Relaxed structures: Fm-3m KBr(110) on R-3m RbLaO2(10-14)

3 cells of KBr(110) on 3 of RbLaO2(10-14), with [1-1-2] along [20-2-1]; the film is strained by −1.5% and −2.9% in the plane and +1.7% along its normal. The learned potential PET-MAD placed the film on the substrate, for up to three pairs of terminations. DFT then relaxed up to 6 Å on each side of the interface, with the rest of the substrate held and the rest of the film rigid, and the same atoms of each slab alone.

The interface (24 Br, 24 K, 21 La, 42 O and 21 Rb atoms), relaxed in r2SCAN+rVV10:
132
Lattice="0 7.7844 0 -11.1671 0 0 0 0 50.4" pbc="T T F"
Rb -11.164 4.903 7.275
Rb -7.441 4.903 7.275
Rb -3.719 4.903 7.275
O -9.307 7.276 7.477
O -5.585 7.276 7.477
O -1.862 7.276 7.477
La -7.446 0.943 7.593
La -3.724 0.943 7.593
La -0.002 0.943 7.593
O -9.306 2.611 7.775
O -5.584 2.611 7.775
O -1.861 2.611 7.775
O -11.164 1.218 9.917
O -7.442 1.218 9.917
O -3.72 1.218 9.917
La -9.309 2.841 10.143
La -5.586 2.841 10.143
La -1.864 2.841 10.143
Rb -9.303 6.656 10.211
Rb -5.58 6.656 10.211
Rb -1.858 6.656 10.211
O -7.444 4.396 10.422
O -3.722 4.396 10.422
O 0 4.396 10.422
O -9.306 2.97 12.634
O -5.583 2.97 12.634
O -1.861 2.97 12.634
Rb -7.445 0.664 12.872
Rb -3.722 0.664 12.872
Rb 0 0.664 12.872
La -7.445 4.557 12.872
La -3.722 4.557 12.872
La 0 4.557 12.872
O -9.306 6.144 13.11
O -5.583 6.144 13.11
O -1.861 6.144 13.11
O -7.445 4.75 15.322
O -3.722 4.75 15.322
O 0 4.75 15.322
Rb -9.306 2.445 15.56
Rb -5.583 2.445 15.56
Rb -1.861 2.445 15.56
La -9.306 6.337 15.56
La -5.583 6.337 15.56
La -1.861 6.337 15.56
O -7.445 0.139 15.798
O -3.722 0.139 15.798
O 0 0.139 15.798
O -9.306 6.53 18.01
O -5.583 6.53 18.01
O -1.861 6.53 18.01
La -7.445 0.332 18.248
La -3.722 0.332 18.248
La 0 0.332 18.248
Rb -7.445 4.224 18.248
Rb -3.722 4.224 18.248
Rb 0 4.224 18.248
O -9.306 1.919 18.486
O -5.583 1.919 18.486
O -1.861 1.919 18.486
O -11.155 0.505 20.711
O -7.433 0.527 20.704
O -3.743 0.521 20.72
Rb -5.565 5.979 20.827
La -9.309 2.092 20.943
La -5.571 2.074 20.97
La -1.868 2.096 20.956
Rb -9.324 6.013 20.968
Rb -1.85 6.018 20.985
O -7.434 3.716 21.191
O -3.732 3.682 21.204
O -0.005 3.713 21.265
O -9.248 2.303 23.284
O -1.92 2.293 23.298
O -5.587 2.307 23.515
La -7.416 3.958 23.494
O -5.567 5.407 23.47
La -0.023 3.811 23.627
La -3.718 3.981 23.592
Rb -11.039 0.003 23.742
Rb -3.774 0.011 23.662
Rb -7.474 7.748 23.707
O -1.797 5.439 23.87
O -9.352 5.273 23.969
K -1.778 6.622 26.471
K -5.609 1.811 26.632
Br -0.01 1.912 26.584
K -9.267 4.612 26.683
Br -3.812 4.295 26.83
Br -7.369 7.063 26.914
Br -3.636 0.434 28.851
K -9.359 0.571 28.98
K -1.838 3.045 28.99
Br -7.45 3.122 28.963
Br -0.012 5.7 28.999
K -5.56 5.697 29.072
Br -11.162 1.798 31.348
K -5.579 1.798 31.348
K -9.301 4.393 31.348
Br -3.718 4.393 31.348
Br -7.44 6.988 31.348
K -1.856 6.988 31.348
K -9.301 0.501 33.7
Br -3.718 0.501 33.7
Br -7.44 3.096 33.7
K -1.856 3.096 33.7
Br -11.162 5.691 33.7
K -5.579 5.691 33.7
Br -11.162 1.798 36.053
K -5.579 1.798 36.053
K -9.301 4.393 36.053
Br -3.718 4.393 36.053
Br -7.44 6.988 36.053
K -1.856 6.988 36.053
K -9.301 0.501 38.405
Br -3.718 0.501 38.405
Br -7.44 3.096 38.405
K -1.856 3.096 38.405
Br -11.162 5.691 38.405
K -5.579 5.691 38.405
Br -11.162 1.808 40.761
K -5.573 1.8 40.795
K -9.295 4.395 40.795
Br -3.717 4.402 40.761
Br -7.44 6.997 40.761
K -1.851 6.99 40.795
K -9.31 0.504 43.026
K -1.866 3.099 43.026
K -5.588 5.693 43.026
Br -3.712 0.496 43.086
Br -7.435 3.091 43.086
Br -11.157 5.686 43.086

The strained slab of Fm-3m KBr(110) alone (24 Br and 24 K atoms), relaxed in r2SCAN+rVV10:
48
Lattice="0 7.7844 0 -11.1671 0 0 0 0 30.24" pbc="T T F"
Br -11.132 1.786 6.909
Br -3.687 4.377 6.906
Br -7.407 6.976 6.911
K -5.579 1.806 6.975
K -9.299 4.398 6.978
K -1.865 6.998 6.963
K -9.275 0.495 9.199
Br -3.707 0.509 9.243
Br -7.429 3.103 9.243
K -1.83 3.092 9.201
Br -11.157 5.699 9.24
K -5.549 5.689 9.206
Br -11.145 1.8 11.596
K -5.561 1.8 11.596
K -9.284 4.395 11.596
Br -3.7 4.395 11.596
Br -7.423 6.99 11.596
K -1.839 6.99 11.596
K -9.284 0.503 13.948
Br -3.7 0.503 13.948
Br -7.423 3.098 13.948
K -1.839 3.098 13.948
Br -11.145 5.693 13.948
K -5.561 5.693 13.948
Br -11.145 1.8 16.3
K -5.561 1.8 16.3
K -9.284 4.395 16.3
Br -3.7 4.395 16.3
Br -7.423 6.99 16.3
K -1.839 6.99 16.3
K -9.284 0.503 18.652
Br -3.7 0.503 18.652
Br -7.423 3.098 18.652
K -1.839 3.098 18.652
Br -11.145 5.693 18.652
K -5.561 5.693 18.652
Br -11.145 1.81 21.008
K -5.556 1.802 21.042
K -9.278 4.397 21.042
Br -3.7 4.404 21.008
Br -7.422 6.999 21.008
K -1.833 6.992 21.042
K -9.293 0.506 23.273
Br -3.695 0.498 23.334
Br -7.418 3.093 23.334
K -1.849 3.101 23.273
Br -11.14 5.688 23.334
K -5.571 5.696 23.273
